Relaxed structures from a DFT study of a 4-layer stack of InSe in AbbA BccB CaaC AbbA stacking; sites lettered from the bottom, anions in capitals

They can include metastable forms, forms that only their symmetry keeps from distorting, and reference structures, such as a clean host or a free molecule. Many lattices were held, and may come from another functional.

A free-standing sheet (8 In and 8 Se atoms), relaxed in r2SCAN+rVV10:
16
Lattice="3.4685 -2.0026 0 3.4685 2.0026 0 0 0 45" pbc="T T F"
Se 0 0 7.126
In 2.312 0 8.406
In 2.312 0 11.194
Se 0 0 12.474
Se 2.312 0 15.596
In 4.625 0 16.875
In 4.625 0 19.662
Se 2.312 0 20.942
Se 4.625 0 24.058
In 0 0 25.337
In 0 0 28.124
Se 4.625 0 29.404
Se 0 0 32.527
In 2.312 0 33.806
In 2.312 0 36.594
Se 0 0 37.874

A free-standing sheet (8 In and 8 Se atoms), relaxed in rev-vdW-DF2:
16
Lattice="3.4942 -2.0174 0 3.4942 2.0174 0 0 0 46" pbc="T T F"
Se 0 0 7.675
In 2.329 0 8.974
In 2.329 0 11.778
Se 0 0 13.081
Se 2.329 0 16.091
In 4.659 0 17.391
In 4.659 0 20.195
Se 2.329 0 21.497
Se 4.659 0 24.504
In 0 0 25.804
In 0 0 28.608
Se 4.659 0 29.91
Se 0 0 32.921
In 2.329 0 34.221
In 2.329 0 37.025
Se 0 0 38.324

A free-standing sheet (8 In and 8 Se atoms), relaxed in LDA:
16
Lattice="3.422 -1.9757 0 3.422 1.9757 0 0 0 45" pbc="T T F"
Se 0 0 7.575
In 2.281 0 8.857
In 2.281 0 11.599
Se 0 0 12.886
Se 2.281 0 15.752
In 4.563 0 17.037
In 4.563 0 19.78
Se 2.281 0 21.067
Se 4.563 0 23.934
In 0 0 25.219
In 0 0 27.962
Se 4.563 0 29.249
Se 0 0 32.115
In 2.281 0 33.401
In 2.281 0 36.143
Se 0 0 37.425
